Relaxed structures from a DFT study of the reaction O-H* + TiCl4 → O-TiCl3* + HCl (first ligand exchange) on hydroxylated monoclinic ZrO2(-111), with 4.5 bridging OH per nm²

They can include metastable forms and reference structures, such as a clean host or a free molecule. Learned potentials proposed many of the starting structures, and made any amorphous part.

A slab (Cl4H12O78TiZr36), relaxed in r2SCAN+rVV10 with the first 45 atoms held:
131
Lattice="11.9703 0 0 -4.9808 11.1149 0 0 0 27.5" pbc="T T F"
H 0.136 2.003 6.001
H 6.455 5.707 6.001
H 0.808 9.414 6
H 7.439 2.711 6.131
H 1.79 6.416 6.131
H -3.862 10.115 6.135
O -0.314 2.757 6.399
O 6.005 6.461 6.4
O 0.357 10.167 6.4
O 7.946 3.331 6.665
O 2.297 7.037 6.664
O -3.355 10.739 6.665
O 10.665 0.424 7.316
O 5.014 4.129 7.315
O -0.636 7.834 7.316
O 4.149 0.677 7.63
O 8.146 0.699 7.563
Zr 9.684 2.355 7.648
O -1.501 4.382 7.631
O 2.496 4.404 7.561
Zr 4.033 6.059 7.648
O -3.155 8.109 7.562
O 4.819 8.087 7.63
Zr -1.617 9.764 7.647
Zr 3.741 2.632 8.046
Zr -1.91 6.337 8.046
Zr 4.411 10.042 8.046
Zr 6.226 0.108 8.101
Zr 0.575 3.813 8.1
Zr 6.894 7.518 8.101
O 1.751 2.014 8.175
O 8.07 5.719 8.178
O 2.42 9.424 8.178
Zr 0.501 0.4 8.405
Zr 6.821 4.106 8.405
Zr 1.17 7.811 8.405
O 5.89 2.14 8.743
O 0.24 5.845 8.743
O 6.559 9.55 8.743
O -0.659 2.231 9.026
O 5.661 5.936 9.027
O 0.01 9.641 9.027
O 8.57 3.07 9.241
O 2.919 6.775 9.241
O -2.731 10.48 9.241
O 3.802 3.024 9.987
O -1.85 6.72 9.99
O 4.479 10.459 9.982
O 6.679 0.211 10.315
O 1.045 3.896 10.313
O 7.354 7.598 10.31
O 0.242 0.312 10.545
O 6.57 4.026 10.543
O 0.909 7.731 10.553
Zr -0.084 5.735 10.846
Zr 5.551 2.045 10.858
Zr 6.221 9.44 10.855
O 4.239 0.459 11.005
O -1.404 4.168 10.987
O 4.904 7.89 10.974
Zr -0.259 2.33 11.126
Zr 6.038 6.048 11.17
Zr 2.964 7.282 11.248
Zr 0.377 9.773 11.192
Zr 8.625 3.572 11.259
Zr -2.677 10.947 11.27
O 4.096 5.447 11.417
O -1.552 9.116 11.441
O 9.764 1.746 11.464
Zr 8.428 0.172 11.561
Zr 2.803 3.857 11.6
Zr -2.884 7.55 11.586
O 1.809 1.856 11.871
O 8.105 5.574 11.896
O 2.429 9.337 11.863
O 7.315 2.001 12.103
O 1.665 5.692 12.098
O -4.016 9.38 12.099
O 4.546 2.874 12.452
O -1.129 6.543 12.457
O 5.183 10.299 12.459
O -0.136 2.925 13.118
O 6.151 6.656 13.154
O 0.437 10.327 13.247
O 3.336 7.435 13.346
O 9.015 3.679 13.443
O -2.332 10.994 13.397
O 8.132 0.127 13.699
O 2.449 3.746 13.718
O -3.191 7.457 13.705
Zr 1.619 1.73 14.002
Zr 2.186 9.213 14.009
O 6.576 3.88 14.082
Zr 7.835 5.509 14.056
O 0.913 7.59 14.136
O 0.206 0.239 14.152
Zr 7.837 2.118 14.28
Zr 2.131 5.835 14.265
Zr -3.605 9.499 14.309
Zr 4.595 3.368 14.435
Zr -1.064 6.972 14.394
Zr 5.234 10.754 14.402
Zr -1.151 3.612 14.645
O 4.188 5.328 14.552
Zr 4.974 7.331 14.723
O 6.452 8.98 14.81
O 9.815 1.716 14.943
O 0.227 5.235 14.866
O -1.515 8.911 14.889
Zr -0.725 10.831 14.942
O 3.436 1.692 14.965
O -2.298 5.409 15.118
O 3.981 9.217 15.067
O 6.005 1.606 15.259
O 0.481 2.567 15.706
O 6.641 6.279 15.705
O 1.054 9.813 15.687
O 3.039 6.858 15.963
O -2.833 10.594 15.971
O 7.82 3.021 16.325
H 1.005 3.127 16.29
H 6.417 5.609 16.368
H 1.724 0.174 16.484
H 2.612 7.562 16.463
H 1.54 10.168 16.451
H 8.58 2.989 16.917
Cl 4.806 3.764 17.044
Ti 6.38 1.902 17.137
Cl 8.014 0.226 17.347
Cl 4.6 0.424 17.632
Cl 6.843 2.636 19.224

A slab (Cl4H12O78TiZr36), relaxed in r2SCAN+rVV10 with the first 45 atoms held:
131
Lattice="11.9703 0 0 -4.9808 11.1149 0 0 0 27.5" pbc="T T F"
H 0.136 2.003 6.001
H 6.455 5.707 6.001
H 0.808 9.414 6
H 7.439 2.71 6.131
H 1.79 6.416 6.131
H -3.862 10.115 6.135
O -0.314 2.757 6.399
O 6.005 6.461 6.4
O 0.357 10.167 6.4
O 7.946 3.331 6.665
O 2.297 7.037 6.664
O -3.355 10.739 6.665
O 10.665 0.424 7.316
O 5.014 4.129 7.315
O -0.636 7.834 7.316
O 4.15 0.677 7.63
O 8.146 0.699 7.563
Zr 9.684 2.355 7.648
O -1.501 4.382 7.631
O 2.496 4.404 7.561
Zr 4.033 6.059 7.648
O -3.154 8.109 7.562
O 4.819 8.087 7.63
Zr -1.617 9.764 7.648
Zr 3.741 2.632 8.046
Zr -1.91 6.337 8.046
Zr 4.411 10.042 8.046
Zr 6.226 0.108 8.101
Zr 0.575 3.813 8.1
Zr 6.894 7.518 8.101
O 1.75 2.014 8.175
O 8.07 5.719 8.178
O 2.42 9.424 8.178
Zr 0.501 0.4 8.405
Zr 6.821 4.106 8.405
Zr 1.17 7.811 8.405
O 5.89 2.14 8.743
O 0.24 5.845 8.743
O 6.559 9.55 8.743
O -0.659 2.231 9.026
O 5.661 5.936 9.027
O 0.01 9.641 9.027
O 8.57 3.07 9.241
O 2.919 6.775 9.241
O -2.731 10.48 9.24
O 3.794 3.004 9.986
O -1.847 6.727 9.994
O 4.474 10.439 9.972
O 6.669 0.2 10.309
O 1.033 3.888 10.324
O 7.363 7.606 10.316
O 0.252 0.313 10.549
O 6.566 4.028 10.544
O 0.903 7.724 10.544
Zr 5.56 2.038 10.841
Zr 6.227 9.438 10.835
Zr -0.098 5.74 10.869
O -1.404 4.17 11.006
O 4.914 7.874 10.99
O 4.243 0.465 11.052
Zr -0.276 2.333 11.181
Zr 6.04 6.051 11.165
Zr 2.968 7.261 11.247
Zr 0.395 9.745 11.166
Zr 8.623 3.567 11.257
Zr -2.676 10.96 11.282
O 9.748 1.733 11.423
O 4.092 5.429 11.409
O -1.555 9.144 11.448
Zr 8.421 0.169 11.556
Zr 2.771 3.865 11.58
Zr -2.855 7.558 11.594
O 2.454 9.292 11.842
O 1.796 1.848 11.916
O 8.106 5.594 11.895
O 7.303 2.004 12.093
O 1.654 5.699 12.097
O -4 9.396 12.108
O 4.54 2.898 12.431
O 5.173 10.279 12.401
O -1.111 6.591 12.485
O -0.208 2.873 13.189
O 6.101 6.553 13.175
O 0.452 10.214 13.202
O 8.996 3.658 13.385
O 3.331 7.361 13.371
O -2.299 11.018 13.554
O 8.103 0.062 13.652
O 2.436 3.758 13.676
O -3.137 7.521 13.714
Zr 7.823 5.501 14.033
Zr 2.228 9.166 13.993
O 0.215 0.188 14.076
Zr 1.521 1.789 14.059
O 6.594 3.896 14.236
O 0.899 7.595 14.189
Zr 7.806 2.107 14.304
Zr 2.082 5.794 14.309
Zr -3.669 9.488 14.283
Zr 5.221 10.686 14.335
Zr 4.582 3.316 14.359
Zr -1.05 6.96 14.481
O 4.169 5.248 14.749
O 6.435 8.894 14.705
Zr 4.485 0.009 14.789
O 5.845 1.547 14.777
O 9.834 1.527 14.783
Zr -1.347 3.563 14.773
O 0.144 5.207 14.768
Zr 4.951 7.254 14.773
O 3.341 1.801 15.118
O -2.342 5.467 15.094
O 3.994 9.168 15.097
O -1.721 8.992 15.309
O 1.227 10.036 15.617
O 0.376 2.594 15.728
O 6.659 6.274 15.702
O 8.663 3.153 16.015
O 2.957 6.844 15.987
H 7.182 6.755 16.37
H 0.312 1.995 16.48
H 8.23 3.896 16.452
H 2.47 7.518 16.473
H 1.252 9.853 16.558
Cl -3.79 10.565 16.773
O -0.863 10.795 16.899
Cl -0.156 7.46 17.21
Ti -1.824 9.102 17.249
H 3.988 0.376 17.552
Cl 8.557 7.506 17.714
Cl -1.564 9.665 19.425

A slab (H12O78Zr36), relaxed in r2SCAN+rVV10 with the first 45 atoms held:
126
Lattice="11.9703 0 0 -4.9808 11.1149 0 0 0 27.5" pbc="T T F"
H 0.136 2.003 6.001
H 6.455 5.707 6.001
H 0.808 9.414 6
H 7.439 2.71 6.131
H 1.79 6.416 6.131
H -3.862 10.115 6.135
O -0.314 2.757 6.399
O 6.005 6.461 6.4
O 0.357 10.167 6.4
O 7.946 3.331 6.665
O 2.297 7.037 6.664
O -3.355 10.739 6.665
O 10.665 0.424 7.316
O 5.014 4.129 7.315
O -0.636 7.834 7.316
O 4.15 0.677 7.63
O 8.146 0.699 7.563
Zr 9.684 2.355 7.648
O -1.501 4.382 7.631
O 2.496 4.404 7.561
Zr 4.033 6.059 7.648
O -3.154 8.109 7.562
O 4.819 8.087 7.63
Zr -1.617 9.764 7.648
Zr 3.741 2.632 8.046
Zr -1.91 6.337 8.046
Zr 4.411 10.042 8.046
Zr 6.226 0.108 8.101
Zr 0.575 3.813 8.1
Zr 6.894 7.518 8.101
O 1.75 2.014 8.175
O 8.07 5.719 8.178
O 2.42 9.424 8.178
Zr 0.501 0.4 8.405
Zr 6.821 4.106 8.405
Zr 1.17 7.811 8.405
O 5.89 2.14 8.743
O 0.24 5.845 8.743
O 6.559 9.55 8.743
O -0.659 2.231 9.026
O 5.661 5.936 9.027
O 0.01 9.641 9.027
O 8.57 3.07 9.241
O 2.919 6.775 9.241
O -2.731 10.48 9.24
O 3.787 2.993 9.99
O -1.844 6.71 9.982
O 4.468 10.416 9.992
O 6.68 0.198 10.328
O 1.034 3.892 10.32
O 7.349 7.608 10.31
O 0.251 0.317 10.543
O 6.553 4.012 10.54
O 0.907 7.724 10.55
Zr 5.563 2.036 10.847
Zr 6.213 9.444 10.833
Zr -0.084 5.732 10.855
O -1.401 4.171 11.026
O 4.916 7.877 11.029
O 4.252 0.462 11.057
Zr -0.282 2.336 11.174
Zr 6.03 6.038 11.166
Zr 0.399 9.745 11.199
Zr 8.619 3.551 11.258
Zr 2.962 7.259 11.263
Zr -2.665 10.979 11.269
O 9.74 1.727 11.403
O 4.083 5.428 11.405
O -1.572 9.143 11.44
Zr -2.869 7.549 11.542
Zr 8.427 0.161 11.595
Zr 2.769 3.861 11.592
O 1.773 1.862 11.912
O 8.089 5.567 11.861
O 2.477 9.281 11.864
O 7.305 1.997 12.114
O 1.644 5.697 12.111
O -4.007 9.411 12.098
O 4.535 2.902 12.434
O -1.111 6.609 12.442
O 5.271 10.344 12.454
O -0.241 2.793 13.204
O 6.077 6.507 13.188
O 0.456 10.149 13.217
O 8.989 3.658 13.396
O 3.309 7.349 13.4
O -2.369 11.069 13.49
O -3.222 7.43 13.616
O 8.108 0.039 13.674
O 2.42 3.758 13.687
Zr 7.824 5.47 14.013
Zr 2.198 9.17 14.03
Zr 1.505 1.787 14.071
Zr -3.589 9.432 14.181
Zr 7.774 2.079 14.332
O 6.583 3.878 14.269
Zr 2.068 5.783 14.342
O 0.89 7.571 14.286
Zr 4.578 3.272 14.376
Zr -1.107 7.014 14.39
Zr 5.268 10.657 14.408
O 0.316 0.137 14.577
O 5.827 1.515 14.784
O 9.831 1.501 14.818
Zr -1.359 3.577 14.786
O 0.12 5.196 14.787
O 4.167 5.221 14.795
Zr 4.953 7.225 14.782
O 6.497 8.842 14.799
Zr -0.597 11.032 14.893
O -1.721 8.968 14.982
O 3.294 1.795 15.121
O -2.361 5.514 15.117
O 4.018 9.157 15.11
O 1.181 9.975 15.679
O 0.34 2.631 15.781
O 6.698 6.256 15.757
O 8.671 3.164 16.024
O 2.975 6.846 16.026
H 0.098 1.878 16.331
H 7.216 6.87 16.288
H 8.219 3.914 16.426
H 2.53 7.593 16.44
H 1.171 10.017 16.637
O -0.956 10.934 16.871
H 3.659 0.627 17.241

A slab (Cl3H11O78TiZr36), relaxed in r2SCAN+rVV10 with the first 45 atoms held:
129
Lattice="11.9703 0 0 -4.9808 11.1149 0 0 0 27.5" pbc="T T F"
H 0.136 2.003 6.001
H 6.455 5.707 6.001
H 0.808 9.414 6
H 7.439 2.711 6.131
H 1.79 6.416 6.131
H -3.862 10.115 6.135
O -0.314 2.757 6.399
O 6.005 6.461 6.4
O 0.357 10.167 6.4
O 7.946 3.331 6.665
O 2.297 7.037 6.664
O -3.355 10.739 6.665
O 10.665 0.424 7.316
O 5.014 4.129 7.315
O -0.636 7.834 7.316
O 4.149 0.677 7.63
O 8.146 0.699 7.563
Zr 9.684 2.355 7.648
O -1.501 4.382 7.631
O 2.496 4.404 7.561
Zr 4.033 6.059 7.648
O -3.155 8.109 7.562
O 4.819 8.087 7.63
Zr -1.617 9.764 7.647
Zr 3.741 2.632 8.046
Zr -1.91 6.337 8.046
Zr 4.411 10.042 8.046
Zr 6.226 0.108 8.101
Zr 0.575 3.813 8.1
Zr 6.894 7.518 8.101
O 1.751 2.014 8.175
O 8.07 5.719 8.178
O 2.42 9.424 8.178
Zr 0.501 0.4 8.405
Zr 6.821 4.106 8.405
Zr 1.17 7.811 8.405
O 5.89 2.14 8.743
O 0.24 5.845 8.743
O 6.559 9.55 8.743
O -0.659 2.231 9.026
O 5.661 5.936 9.027
O 0.01 9.641 9.027
O 8.57 3.07 9.241
O 2.919 6.775 9.241
O -2.731 10.48 9.241
O 3.788 2.99 9.992
O -1.851 6.723 9.99
O 4.46 10.415 9.982
O 6.671 0.195 10.31
O 1.035 3.884 10.331
O 7.356 7.598 10.314
O 0.251 0.314 10.543
O 6.566 4.023 10.545
O 0.909 7.726 10.542
Zr 5.557 2.032 10.843
Zr 6.23 9.437 10.84
Zr -0.098 5.74 10.866
O -1.401 4.17 11.028
O 4.919 7.879 11.039
O 4.246 0.46 11.074
Zr -0.28 2.33 11.169
Zr 6.041 6.044 11.168
Zr 0.398 9.741 11.158
Zr 8.619 3.561 11.257
Zr 2.967 7.258 11.253
Zr -2.683 10.944 11.287
O 9.732 1.739 11.386
O 4.082 5.428 11.393
O -1.551 9.138 11.437
Zr 8.425 0.171 11.571
Zr 2.773 3.861 11.591
Zr -2.857 7.559 11.592
O 1.786 1.833 11.928
O 8.109 5.591 11.899
O 2.45 9.287 11.869
O 7.294 1.993 12.106
O 1.656 5.703 12.102
O -4.01 9.392 12.102
O 4.56 2.918 12.438
O 5.236 10.383 12.409
O -1.101 6.605 12.458
O -0.238 2.768 13.195
O 6.071 6.456 13.186
O 0.442 10.206 13.205
O 8.97 3.632 13.383
O 3.328 7.363 13.388
O -2.375 10.984 13.529
O 8.09 0.038 13.668
O 2.424 3.749 13.681
O -3.124 7.494 13.717
Zr 7.81 5.48 14.032
Zr 2.212 9.167 14.024
Zr 1.494 1.763 14.063
O 0.902 7.589 14.236
Zr 7.799 2.088 14.323
O 6.597 3.881 14.338
Zr 2.081 5.78 14.317
Zr 4.585 3.29 14.375
Zr -3.66 9.42 14.361
Zr 5.224 10.652 14.364
Zr -1.049 6.948 14.461
O 6.351 8.829 14.499
O 0.276 0.133 14.563
O 0.134 5.178 14.701
O 5.844 1.505 14.806
O 9.826 1.509 14.776
Zr -1.364 3.549 14.775
O 4.168 5.224 14.777
Zr 4.939 7.241 14.777
Zr -0.535 11.064 14.755
O 3.327 1.762 15.043
O -2.355 5.438 15.058
O -1.534 9.081 15.187
O 3.965 9.185 15.154
O 6.722 6.372 15.737
O 1.143 9.987 15.697
O 0.375 2.643 15.754
O 8.7 3.129 16.034
O 2.945 6.832 16.001
H 7.229 7.036 16.231
H 0.223 1.982 16.437
O -3.715 8.913 16.45
H 8.263 3.878 16.457
H 2.462 7.53 16.458
H 1.554 10.336 16.491
Ti -2.125 8.957 17.11
Cl -0.786 7.031 17.169
Cl 3.722 0.003 17.361
Cl -2.545 8.786 19.315

A slab (Cl3H11O78TiZr36), relaxed in r2SCAN+rVV10 with the first 45 atoms held:
129
Lattice="11.9703 0 0 -4.9808 11.1149 0 0 0 27.5" pbc="T T F"
H 0.136 2.003 6.001
H 6.455 5.707 6.001
H 0.808 9.414 6
H 7.439 2.711 6.131
H 1.79 6.416 6.131
H -3.862 10.115 6.135
O -0.314 2.757 6.399
O 6.005 6.461 6.4
O 0.357 10.167 6.4
O 7.946 3.331 6.665
O 2.297 7.037 6.664
O -3.355 10.739 6.665
O 10.665 0.424 7.316
O 5.014 4.129 7.315
O -0.636 7.834 7.316
O 4.149 0.677 7.63
O 8.146 0.699 7.563
Zr 9.684 2.355 7.648
O -1.501 4.382 7.631
O 2.496 4.404 7.561
Zr 4.033 6.059 7.648
O -3.155 8.109 7.562
O 4.819 8.087 7.63
Zr -1.617 9.764 7.647
Zr 3.741 2.632 8.046
Zr -1.91 6.337 8.046
Zr 4.411 10.042 8.046
Zr 6.226 0.108 8.101
Zr 0.575 3.813 8.1
Zr 6.894 7.518 8.101
O 1.751 2.014 8.175
O 8.07 5.719 8.178
O 2.42 9.424 8.178
Zr 0.501 0.4 8.405
Zr 6.821 4.106 8.405
Zr 1.17 7.811 8.405
O 5.89 2.14 8.743
O 0.24 5.845 8.743
O 6.559 9.55 8.743
O -0.659 2.231 9.026
O 5.661 5.936 9.027
O 0.01 9.641 9.027
O 8.57 3.07 9.241
O 2.919 6.775 9.241
O -2.731 10.48 9.241
O 3.791 3.007 9.98
O -1.861 6.696 9.992
O 4.469 10.427 9.991
O 6.687 0.188 10.315
O 1.021 3.901 10.309
O 7.354 7.589 10.332
O 0.239 0.317 10.54
O 6.57 4.019 10.545
O 0.915 7.729 10.546
Zr 5.561 2.027 10.841
Zr -0.093 5.737 10.842
Zr 6.221 9.446 10.867
O 4.25 0.469 11.033
O 4.92 7.874 11.03
O -1.405 4.165 11.069
Zr -0.272 2.332 11.158
Zr 6.039 6.034 11.173
Zr 0.391 9.75 11.168
Zr -2.682 10.965 11.25
Zr 8.619 3.534 11.287
Zr 2.97 7.266 11.258
O 9.751 1.727 11.438
O 4.082 5.443 11.387
O -1.568 9.133 11.396
Zr 8.444 0.148 11.594
Zr 2.775 3.875 11.569
Zr -2.877 7.567 11.589
O 1.78 1.878 11.866
O 8.106 5.538 11.928
O 2.459 9.298 11.898
O 7.294 1.981 12.1
O 1.644 5.7 12.104
O -3.995 9.411 12.099
O 4.556 2.961 12.408
O -1.094 6.619 12.436
O 5.22 10.304 12.464
O -0.225 2.804 13.204
O 6.077 6.468 13.205
O 0.423 10.166 13.186
O 3.318 7.342 13.381
O -2.316 11.072 13.385
O 8.944 3.576 13.533
O 8.177 0.085 13.72
O 2.437 3.745 13.666
O -3.224 7.461 13.677
Zr 1.546 1.763 14.021
Zr 2.164 9.185 14.03
Zr 7.815 5.463 14.062
O 0.232 0.187 14.22
Zr 2.146 5.796 14.316
O 0.943 7.59 14.329
Zr -3.566 9.494 14.305
Zr 7.64 2.012 14.359
Zr 4.554 3.248 14.362
Zr -1.068 7 14.371
O 5.683 1.421 14.509
O 6.588 3.836 14.485
Zr 5.276 10.659 14.467
O 6.469 8.897 14.744
Zr -1.204 3.659 14.756
O 0.187 5.217 14.803
O 4.171 5.222 14.756
Zr 4.957 7.247 14.786
O -1.484 8.932 14.784
Zr -0.708 10.951 14.776
O -2.334 5.481 15.06
O 3.974 9.136 15.054
O 9.77 1.672 15.191
O 3.296 1.776 15.153
O 0.478 2.578 15.694
O 6.695 6.32 15.747
O 1.075 10.075 15.738
O 3.04 6.834 16.029
O -2.717 10.539 16
H 1.58 10.739 16.233
H 1.779 0.127 16.449
O 7.586 1.528 16.45
H 0.887 2.921 16.492
H 7.169 6.745 16.467
H 2.601 7.579 16.456
Ti 9.174 1.562 17.113
Cl 5.525 10.741 17.176
Cl 10.067 3.71 17.368
Cl 8.753 1.384 19.317

A slab (Cl3H11O78TiZr36), relaxed in r2SCAN+rVV10 with the first 45 atoms held:
129
Lattice="11.9703 0 0 -4.9808 11.1149 0 0 0 27.5" pbc="T T F"
H 0.136 2.003 6.001
H 6.455 5.707 6.001
H 0.808 9.414 6
H 7.439 2.711 6.131
H 1.79 6.416 6.131
H -3.862 10.115 6.135
O -0.314 2.757 6.399
O 6.005 6.461 6.4
O 0.357 10.167 6.4
O 7.946 3.331 6.665
O 2.297 7.037 6.664
O -3.355 10.739 6.665
O 10.665 0.424 7.316
O 5.014 4.129 7.315
O -0.636 7.834 7.316
O 4.149 0.677 7.63
O 8.146 0.699 7.563
Zr 9.684 2.355 7.648
O -1.501 4.382 7.631
O 2.496 4.404 7.561
Zr 4.033 6.059 7.648
O -3.155 8.109 7.562
O 4.819 8.087 7.63
Zr -1.617 9.764 7.647
Zr 3.741 2.632 8.046
Zr -1.91 6.337 8.046
Zr 4.411 10.042 8.046
Zr 6.226 0.108 8.101
Zr 0.575 3.813 8.1
Zr 6.894 7.518 8.101
O 1.751 2.014 8.175
O 8.07 5.719 8.178
O 2.42 9.424 8.178
Zr 0.501 0.4 8.405
Zr 6.821 4.106 8.405
Zr 1.17 7.811 8.405
O 5.89 2.14 8.743
O 0.24 5.845 8.743
O 6.559 9.55 8.743
O -0.659 2.231 9.026
O 5.661 5.936 9.027
O 0.01 9.641 9.027
O 8.57 3.07 9.241
O 2.919 6.775 9.241
O -2.731 10.48 9.241
O 3.787 3.019 9.977
O -1.849 6.707 9.99
O 4.476 10.449 9.983
O 6.686 0.188 10.311
O 1.025 3.899 10.316
O 7.353 7.592 10.322
O 0.24 0.32 10.543
O 6.572 4.03 10.541
O 0.914 7.728 10.544
Zr 5.558 2.035 10.829
Zr -0.089 5.739 10.853
Zr 6.216 9.443 10.86
O 4.251 0.469 11.016
O -1.403 4.168 11.04
O 4.909 7.871 10.984
Zr -0.263 2.327 11.178
Zr 6.035 6.041 11.172
Zr 0.391 9.751 11.159
Zr 8.63 3.554 11.273
Zr 2.97 7.267 11.257
Zr -2.683 10.984 11.254
O 4.085 5.443 11.422
O -1.558 9.139 11.411
O 9.765 1.731 11.481
Zr 8.442 0.148 11.584
Zr 2.759 3.863 11.585
Zr -2.869 7.57 11.569
O 1.784 1.878 11.896
O 8.114 5.559 11.913
O 2.444 9.3 11.894
O 7.305 2.003 12.065
O 1.648 5.704 12.115
O -3.988 9.403 12.076
O 4.534 2.934 12.39
O 5.156 10.233 12.447
O -1.094 6.616 12.456
O -0.187 2.912 13.2
O 6.113 6.577 13.183
O 0.434 10.2 13.194
O 3.331 7.374 13.388
O -2.284 11.06 13.379
O 8.995 3.63 13.524
O 8.166 0.105 13.708
O 2.443 3.752 13.696
O -3.19 7.488 13.671
O 0.159 0.214 13.935
Zr 7.846 5.515 14.047
Zr 2.192 9.206 14.037
Zr 1.561 1.713 14.106
Zr -3.592 9.512 14.248
Zr 7.644 2.094 14.275
Zr 4.564 3.289 14.327
O 6.569 3.922 14.26
Zr 2.152 5.813 14.322
O 0.937 7.613 14.295
Zr -1.073 7.051 14.397
Zr 5.282 10.669 14.437
O 5.743 1.464 14.529
Zr -1.151 3.709 14.742
O 6.482 8.928 14.733
Zr -0.659 10.986 14.744
O 0.196 5.251 14.82
O 4.185 5.258 14.764
Zr 4.967 7.274 14.773
O -1.534 8.98 14.911
O 3.388 1.792 15.108
O -2.311 5.501 15.103
O 3.986 9.172 15.096
O 9.681 1.611 15.169
O 0.431 2.556 15.699
O 6.706 6.343 15.736
O 1.079 10.058 15.729
O -2.987 10.907 15.774
O 3.035 6.863 16.027
H 0.229 1.974 16.446
O 7.649 2.399 16.367
H 6.599 5.722 16.464
H 2.603 7.604 16.467
H 1.567 10.47 16.459
H -3.397 10.962 16.643
Ti 9.084 1.675 16.973
Cl 6.012 11.089 17.098
Cl 10.224 3.544 17.629
Cl 7.961 0.149 18.256

A slab (Cl3H11O78TiZr36), relaxed in r2SCAN+rVV10 with the first 45 atoms held:
129
Lattice="11.9703 0 0 -4.9808 11.1149 0 0 0 27.5" pbc="T T F"
H 0.136 2.003 6.001
H 6.455 5.707 6.001
H 0.808 9.414 6
H 7.439 2.71 6.131
H 1.79 6.416 6.131
H -3.862 10.115 6.135
O -0.314 2.757 6.399
O 6.005 6.461 6.4
O 0.357 10.167 6.4
O 7.946 3.331 6.665
O 2.297 7.037 6.664
O -3.355 10.739 6.665
O 10.665 0.424 7.316
O 5.014 4.129 7.315
O -0.636 7.834 7.316
O 4.15 0.677 7.63
O 8.146 0.699 7.563
Zr 9.684 2.355 7.648
O -1.501 4.382 7.631
O 2.496 4.404 7.561
Zr 4.033 6.059 7.648
O -3.154 8.109 7.562
O 4.819 8.087 7.63
Zr -1.617 9.764 7.648
Zr 3.741 2.632 8.046
Zr -1.91 6.337 8.046
Zr 4.411 10.042 8.046
Zr 6.226 0.108 8.101
Zr 0.575 3.813 8.1
Zr 6.894 7.518 8.101
O 1.75 2.014 8.175
O 8.07 5.719 8.178
O 2.42 9.424 8.178
Zr 0.501 0.4 8.405
Zr 6.821 4.106 8.405
Zr 1.17 7.811 8.405
O 5.89 2.14 8.743
O 0.24 5.845 8.743
O 6.559 9.55 8.743
O -0.659 2.231 9.026
O 5.661 5.936 9.027
O 0.01 9.641 9.027
O 8.57 3.07 9.241
O 2.919 6.775 9.241
O -2.731 10.48 9.24
O 3.795 3.009 9.979
O -1.861 6.693 9.992
O 4.471 10.423 9.99
O 6.689 0.194 10.318
O 1.019 3.904 10.315
O 7.354 7.589 10.328
O 0.236 0.314 10.545
O 6.572 4.019 10.544
O 0.912 7.726 10.542
Zr 5.554 2.029 10.834
Zr -0.091 5.741 10.845
Zr 6.224 9.443 10.869
O 4.25 0.467 11.03
O 4.919 7.874 11.022
O -1.403 4.166 11.072
Zr -0.274 2.332 11.18
Zr 6.041 6.036 11.174
Zr 0.388 9.747 11.168
Zr -2.685 10.961 11.249
Zr 8.628 3.547 11.279
Zr 2.971 7.266 11.255
O 9.741 1.728 11.44
O 4.085 5.444 11.395
O -1.566 9.131 11.391
Zr 8.446 0.137 11.584
Zr 2.772 3.877 11.567
Zr -2.877 7.566 11.588
O 1.788 1.878 11.853
O 8.106 5.543 11.924
O 2.453 9.288 11.889
O 7.295 1.993 12.11
O 1.649 5.708 12.105
O -3.994 9.402 12.096
O 4.559 2.955 12.402
O -1.097 6.617 12.439
O 5.206 10.296 12.466
O -0.235 2.766 13.222
O 6.086 6.495 13.198
O 0.425 10.164 13.188
O 3.33 7.358 13.391
O -2.317 11.061 13.376
O 8.947 3.596 13.537
O 8.141 0.065 13.694
O 2.443 3.747 13.655
O -3.224 7.455 13.677
Zr 1.54 1.748 14.005
Zr 2.167 9.184 14.03
Zr 7.822 5.48 14.066
O 0.227 0.166 14.182
Zr 7.636 2.03 14.264
Zr 2.147 5.796 14.316
O 0.944 7.586 14.319
Zr -3.581 9.486 14.312
Zr 4.548 3.248 14.352
Zr -1.072 7 14.378
O 5.707 1.423 14.517
O 6.581 3.851 14.457
Zr 5.258 10.656 14.472
O 6.449 8.879 14.716
Zr -1.199 3.686 14.823
O 0.188 5.222 14.786
O 4.173 5.218 14.771
Zr 4.959 7.258 14.784
O -1.487 8.934 14.773
Zr -0.717 10.945 14.767
O 3.31 1.765 15.132
O -2.335 5.487 15.094
O 3.962 9.165 15.111
O 9.61 1.577 15.19
O 0.53 2.582 15.656
O 1.051 10.038 15.741
O 6.692 6.335 15.754
O 3.04 6.833 16.031
O -2.714 10.545 15.985
H 1.548 10.598 16.35
H 1.768 0.107 16.458
H 6.573 5.706 16.473
H 2.6 7.577 16.459
H 0.823 2.759 16.552
O 10.325 3.412 16.88
Cl 7.324 1.967 16.967
Cl 5.975 10.974 17.121
Ti 9.677 1.862 17.166
Cl 9.548 1.758 19.409
